Relaxed surfaces of CsSc16Te20 (P2/m)

Miller indices refer to the conventional cell with roughly a = 7.2 Å, b = 4.1 Å, c = 36.4 Å, beta = 90.0°. A slab's termination, or an adsorbate's site, needn't be the most stable one. Unless it was free, the lattice is the bulk crystal's, which may come from another functional.

A (001) slab (2 Cs, 32 Sc and 40 Te atoms), relaxed in r2SCAN+rVV10:
74
Lattice="7.1839 0 0 0 8.3103 0 0 0 52.6443" pbc="T T F"
Cs 0.061 0 8.475
Te 4.824 0 11.146
Te 1.265 2.1 11.142
Te 4.853 4.155 11.1
Te 1.265 6.211 11.142
Sc 0.075 0 12.726
Sc 3.66 2.108 12.683
Sc 0.036 4.155 12.701
Sc 3.66 6.202 12.683
Te 2.471 0 14.53
Te 6.038 2.077 14.49
Te 2.455 4.155 14.537
Te 6.038 6.234 14.49
Sc 0.01 0 16.232
Sc 0.003 4.155 16.239
Sc 3.716 2.075 16.28
Sc 3.716 6.235 16.28
Te 4.821 0 17.933
Te 1.275 2.078 17.905
Te 4.817 4.155 17.932
Te 1.275 6.232 17.905
Sc 0.031 0 19.561
Sc 0.031 4.155 19.564
Te 2.426 0 21.21
Te 5.971 2.077 21.243
Te 2.426 4.155 21.21
Te 5.971 6.233 21.243
Sc 0.061 0 22.893
Sc 3.529 2.078 22.866
Sc 0.061 4.155 22.893
Sc 3.529 6.233 22.866
Te 4.786 0 24.599
Te 1.201 2.078 24.647
Te 4.786 4.155 24.599
Te 1.201 6.233 24.647
Sc 0 0 26.322
Sc 3.592 2.078 26.322
Sc 0 4.155 26.322
Sc 3.592 6.233 26.322
Te 2.398 0 28.045
Te 5.983 2.078 27.998
Te 2.398 4.155 28.045
Te 5.983 6.233 27.998
Sc 7.123 0 29.751
Sc 3.655 2.077 29.778
Sc 7.123 4.155 29.751
Sc 3.655 6.233 29.778
Te 4.758 0 31.435
Te 1.213 2.078 31.401
Te 4.758 4.155 31.435
Te 1.213 6.232 31.401
Sc 7.153 0 33.08
Sc 7.153 4.155 33.083
Te 2.367 0 34.712
Te 5.909 2.077 34.739
Te 2.363 4.155 34.711
Te 5.909 6.233 34.739
Sc 7.181 0 36.405
Sc 3.468 2.08 36.364
Sc 7.174 4.155 36.412
Sc 3.468 6.23 36.364
Te 4.729 0 38.107
Te 4.713 4.155 38.115
Te 1.146 2.079 38.155
Te 1.146 6.232 38.155
Sc 7.148 0 39.943
Sc 7.109 4.155 39.918
Sc 3.524 2.047 39.961
Sc 3.524 6.264 39.961
Te 2.331 0 41.545
Te 5.919 2.055 41.503
Te 2.36 4.155 41.498
Te 5.919 6.255 41.503
Cs 7.122 4.155 44.169

A (100) slab (2 Cs, 32 Sc and 40 Te atoms), relaxed in r2SCAN+rVV10 with the first 47 atoms held:
74
Lattice="4.1552 0 0 0 36.2649 0 0 0 33.1458" pbc="T T F"
Sc 0 10.087 12.928
Sc 0 13.604 12.948
Sc 0 32.834 12.944
Sc 0 0 12.981
Sc 0 3.431 13.018
Sc 0 6.763 12.97
Cs 0 18.132 12.981
Sc 0 22.661 13.014
Sc 0 26.178 13.034
Sc 0 29.501 12.992
Te 2.078 1.683 14.171
Te 2.078 8.425 14.204
Te 2.078 15.184 14.152
Te 2.078 24.442 14.201
Te 2.078 31.189 14.225
Te 0 5.126 15.376
Te 0 11.806 15.374
Te 0 21.077 15.417
Te 0 27.887 15.398
Te 0 34.555 15.39
Sc 2.078 3.479 16.49
Sc 2.078 26.244 16.512
Sc 2.078 0.021 16.573
Sc 2.078 10.063 16.633
Sc 2.078 13.667 16.563
Sc 2.078 22.64 16.583
Sc 2.078 32.828 16.656
Te 0 8.42 17.748
Te 0 15.23 17.729
Te 0 1.752 17.756
Te 0 24.501 17.772
Te 0 31.181 17.77
Te 2.078 5.118 18.921
Te 2.078 11.865 18.945
Te 2.078 27.882 18.941
Te 2.078 21.123 18.993
Te 2.078 34.624 18.974
Sc 0 10.129 20.112
Sc 0 13.646 20.132
Sc 0 32.876 20.128
Sc 0 0.042 20.165
Sc 0 3.473 20.201
Sc 0 6.805 20.154
Cs 0 18.175 20.165
Sc 0 22.703 20.197
Sc 0 26.22 20.218
Sc 0 29.544 20.176
Te 0 11.715 8.172
Te 0 34.579 8.245
Sc 2.078 13.406 9.509
Sc 2.078 10.142 9.592
Sc 2.078 32.952 9.6
Sc 2.078 36.202 9.619
Te 0 15.126 10.441
Te 0 8.388 10.525
Te 0 31.171 10.538
Te 0 1.695 10.572
Te 2.078 21.426 11.623
Te 2.078 27.759 11.744
Te 2.078 5.062 11.766
Te 2.078 11.823 11.861
Te 2.078 34.567 11.91
Te 2.078 24.484 21.283
Te 2.078 8.556 21.409
Te 2.078 31.312 21.43
Te 2.078 1.567 21.475
Te 2.078 14.88 21.525
Te 0 5.268 22.639
Te 0 27.924 22.62
Te 0 21.18 22.706
Sc 2.078 3.587 23.324
Sc 2.078 22.903 23.635
Sc 2.078 26.165 23.55
Te 0 24.595 24.973

A (100) slab (2 Cs, 32 Sc and 40 Te atoms), relaxed in r2SCAN+rVV10 with the first 47 atoms held:
74
Lattice="4.1552 0 0 0 36.2649 0 0 0 33.1458" pbc="T T F"
Sc 0 10.087 12.928
Sc 0 13.604 12.948
Sc 0 32.834 12.944
Sc 0 0 12.981
Sc 0 3.431 13.018
Sc 0 6.763 12.97
Cs 0 18.132 12.981
Sc 0 22.661 13.014
Sc 0 26.178 13.034
Sc 0 29.501 12.992
Te 2.078 1.683 14.171
Te 2.078 8.425 14.204
Te 2.078 15.184 14.152
Te 2.078 24.442 14.201
Te 2.078 31.189 14.225
Te 0 5.126 15.376
Te 0 11.806 15.374
Te 0 21.077 15.417
Te 0 27.887 15.398
Te 0 34.555 15.39
Sc 2.078 3.479 16.49
Sc 2.078 26.244 16.512
Sc 2.078 0.021 16.573
Sc 2.078 10.063 16.633
Sc 2.078 13.667 16.563
Sc 2.078 22.64 16.583
Sc 2.078 32.828 16.656
Te 0 8.42 17.748
Te 0 15.23 17.729
Te 0 1.752 17.756
Te 0 24.501 17.772
Te 0 31.181 17.77
Te 2.078 5.118 18.921
Te 2.078 11.865 18.945
Te 2.078 27.882 18.941
Te 2.078 21.123 18.993
Te 2.078 34.624 18.974
Sc 0 10.129 20.112
Sc 0 13.646 20.132
Sc 0 32.876 20.128
Sc 0 0.042 20.165
Sc 0 3.473 20.201
Sc 0 6.805 20.154
Cs 0 18.175 20.165
Sc 0 22.703 20.197
Sc 0 26.22 20.218
Sc 0 29.544 20.176
Te 0 11.711 8.173
Sc 2.078 13.404 9.508
Sc 2.078 10.141 9.593
Te 0 15.125 10.44
Te 0 8.383 10.525
Te 2.078 21.421 11.626
Te 2.078 5 11.72
Te 2.078 27.825 11.706
Te 2.078 34.584 11.7
Te 2.078 11.823 11.861
Te 2.078 1.721 21.266
Te 2.078 24.493 21.292
Te 2.078 8.548 21.403
Te 2.078 31.216 21.414
Te 2.078 14.885 21.519
Te 0 5.135 22.602
Te 0 27.941 22.616
Te 0 34.637 22.599
Te 0 21.195 22.711
Sc 2.078 3.363 23.557
Sc 2.078 22.917 23.648
Sc 2.078 26.192 23.562
Sc 2.078 0.197 23.674
Sc 2.078 32.745 23.863
Te 0 1.785 24.976
Te 0 24.614 24.971
Te 0 31.819 25.374

A (11-1) slab (3 Cs, 48 Sc and 60 Te atoms), relaxed in r2SCAN+rVV10 with the first 42 atoms held:
111
Lattice="8.2991 0 0 -2.2642 36.4319 0 0 0 28.2541" pbc="T T F"
Te 1.863 31.831 12.219
Te 6.053 31.804 12.245
Cs 4.046 18.733 12.337
Te 2.039 5.662 12.429
Te 6.23 5.635 12.455
Sc 4.098 14.228 12.8
Sc -0.072 14.269 12.785
Te 1.918 25.118 12.897
Te 6.086 25.157 12.903
Sc -0.115 10.679 13.105
Te -0.202 35.29 13.097
Te 3.953 35.338 13.096
Sc 4.133 10.73 13.158
Sc 4.113 7.42 13.465
Sc 0.043 4.134 13.827
Sc 4.089 4.101 13.77
Te 2.007 15.908 13.835
Te 6.17 15.934 13.84
Te 4.016 28.631 13.778
Te -0.175 28.655 13.751
Sc -0.011 0.689 14.127
Sc 4.138 0.689 14.127
Te -0.157 21.876 14.414
Te 4.005 21.902 14.419
Sc 5.97 33.676 14.427
Te 1.996 9.179 14.476
Te 6.188 9.156 14.503
Sc 1.923 33.709 14.484
Sc 1.899 30.39 14.789
Sc 1.879 27.081 15.096
Sc 6.127 27.132 15.149
Te 2.059 2.472 15.158
Te 6.215 2.52 15.157
Te -0.073 12.653 15.351
Te 4.094 12.692 15.357
Sc 6.084 23.541 15.469
Sc 1.915 23.582 15.454
Te 3.973 32.149 15.825
Te -0.217 32.176 15.799
Cs 1.966 19.077 15.917
Te -0.041 6.006 16.009
Te 4.149 5.979 16.035
Te -0.056 11.939 8.155
Te 4.085 11.894 8.191
Te -0.093 5.122 8.781
Te 4.194 5.146 8.771
Cs -0.164 19.205 9.075
Sc 2.024 13.676 9.402
Sc 6.158 13.686 9.384
Te 6.017 34.936 9.408
Te 1.877 34.897 9.457
Sc 1.973 10.484 9.709
Sc 6.201 10.487 9.704
Sc 6.201 6.919 9.922
Te -0.056 15.516 10.131
Te 4.092 15.52 10.133
Te 1.976 28.167 10.108
Te 6.009 28.15 10.127
Sc 6.191 3.761 10.249
Sc 2.069 3.959 10.243
Te 6.055 21.915 10.509
Sc 2.058 0.183 10.583
Sc 6.209 0.224 10.589
Te 1.958 21.844 10.561
Te -0.041 8.777 10.838
Te 4.087 8.792 10.843
Sc -0.249 33.457 10.966
Sc 3.997 33.459 10.983
Sc 3.985 29.92 11.253
Te 0.017 2.123 11.526
Te 4.097 2.102 11.504
Sc 3.983 26.794 11.587
Sc -0.135 26.96 11.592
Te 2.007 12.311 11.896
Te 6.173 12.344 11.875
Sc -0.141 23.102 11.92
Sc 4.005 23.165 11.922
Sc 2.009 14.703 16.378
Sc 6.153 14.769 16.377
Te -0.16 25.47 16.38
Te 4.006 25.506 16.359
Sc 6.149 10.849 16.654
Sc 2.027 11.008 16.654
Te 1.915 35.709 16.75
Te 5.995 35.688 16.728
Sc 2.029 7.882 17.003
Sc 2.016 4.353 17.272
Sc 6.261 4.354 17.289
Te 1.926 29.023 17.41
Te 6.056 29.032 17.416
Sc 2.067 1.156 17.665
Sc 6.219 1.196 17.672
Te -0.049 15.9 17.744
Te 4.062 15.966 17.698
Sc 3.944 33.852 18.012
Sc -0.179 34.049 18.005
Te 4.037 9.643 18.134
Te 0.003 9.655 18.116
Te 1.923 22.324 18.089
Te 6.07 22.304 18.078
Sc -0.187 30.897 18.338
Sc -0.185 27.325 18.549
Sc 4.037 27.333 18.545
Te -0.004 2.875 18.845
Te 4.135 2.914 18.796
Sc 4.013 24.108 18.846
Sc -0.168 24.098 18.864
Te 1.819 32.668 19.483
Te 6.104 32.69 19.473
Te 1.929 25.912 20.044
Te 6.069 25.881 20.093

A (10-2) slab (2 Cs, 32 Sc and 40 Te atoms), relaxed in r2SCAN+rVV10 with the first 30 atoms held:
74
Lattice="4.1552 0 0 0 38.9292 0 0 0 29.9863" pbc="T T F"
Te 0 3.881 12.419
Te 2.078 7.379 12.547
Sc 0 30.027 12.507
Sc 2.078 1.938 12.846
Sc 0 12.656 13.292
Sc 2.078 22.325 13.312
Te 2.078 35.192 13.266
Te 0 38.795 13.385
Sc 0 33.142 13.693
Te 0 27.639 14.147
Te 2.078 31.14 14.276
Sc 2.078 25.7 14.577
Te 0 10.09 14.882
Te 2.078 13.68 14.994
Cs 0 16.852 14.993
Te 2.078 20.025 14.993
Sc 0 36.317 14.993
Te 0 23.615 15.104
Sc 2.078 8.005 15.41
Te 2.078 2.564 15.71
Te 0 6.066 15.839
Sc 0 0.563 16.293
Te 0 33.839 16.601
Sc 2.078 11.38 16.674
Sc 0 21.049 16.695
Te 2.078 37.442 16.721
Sc 2.078 31.767 17.14
Te 2.078 26.326 17.439
Sc 0 3.678 17.479
Te 0 29.824 17.568
Te 0 12.69 8.152
Te 2.078 22.856 8.22
Cs 0 19.796 8.357
Sc 0 38.857 8.564
Te 2.078 5.115 8.938
Sc 2.078 10.695 8.904
Te 0 8.716 9.101
Sc 0 3.212 9.674
Te 0 36.341 9.788
Te 2.078 1.161 10.009
Sc 2.078 13.712 10.05
Sc 0 23.465 10.047
Sc 2.078 34.382 10.605
Sc 0 6.281 10.707
Te 2.078 28.865 10.72
Te 0 32.432 10.82
Sc 0 26.959 11.428
Te 0 15.046 11.502
Te 2.078 11.382 11.642
Sc 2.078 37.63 11.565
Te 0 21.171 11.7
Te 2.078 24.87 11.691
Sc 0 9.354 11.988
Sc 0 24.357 17.992
Te 2.078 8.803 18.28
Te 0 12.456 18.289
Te 2.078 22.321 18.358
Sc 2.078 35.026 18.412
Sc 0 6.727 18.55
Te 0 18.706 18.451
Te 0 1.251 19.144
Te 2.078 4.828 19.26
Sc 0 27.433 19.28
Sc 2.078 38.18 19.429
Sc 2.078 19.966 19.948
Te 2.078 32.6 20.016
Sc 0 10.266 20.085
Te 0 36.231 20.122
Sc 0 30.61 20.232
Te 0 25.006 20.883
Te 2.078 28.661 20.99
Sc 2.078 23.028 21.092
Te 0 21.044 21.814
Te 2.078 10.257 21.858
